Relaxed crystal structures

Na2GaAlTe4 (I-42m), relaxed in r2SCAN:
{"group": "I-42m", "cell": {"a": 8.265, "c": 6.858}, "sites": [["Na", "4c", 0, 0.5, 0], ["Al", "2a", 0, 0, 0], ["Ga", "2b", 0, 0, 0.5], ["Te", "8i", 0.1726, 0.1726, 0.2495]]}

Tl3InTe4 (I-42m), relaxed in r2SCAN:
{"group": "I-42m", "cell": {"a": 8.642, "c": 7.341}, "sites": [["Tl", "4c", 0, 0.5, 0], ["Tl", "2a", 0, 0, 0], ["In", "2b", 0, 0, 0.5], ["Te", "8i", 0.1805, 0.1805, 0.2576]]}

Ba2HgCdTe4 (I-42m), relaxed in r2SCAN:
{"group": "I-42m", "cell": {"a": 8.313, "c": 7.856}, "sites": [["Ba", "4c", 0, 0.5, 0], ["Hg", "2a", 0, 0, 0], ["Cd", "2b", 0, 0, 0.5], ["Te", "8i", 0.1819, 0.1819, 0.251]]}

K2PbSnTe4 (I-42m), relaxed in r2SCAN:
{"group": "I-42m", "cell": {"a": 8.666, "c": 7.862}, "sites": [["K", "4c", 0, 0.5, 0], ["Pb", "2a", 0, 0, 0], ["Sn", "2b", 0, 0, 0.5], ["Te", "8i", 0.1825, 0.1825, 0.2881]]}
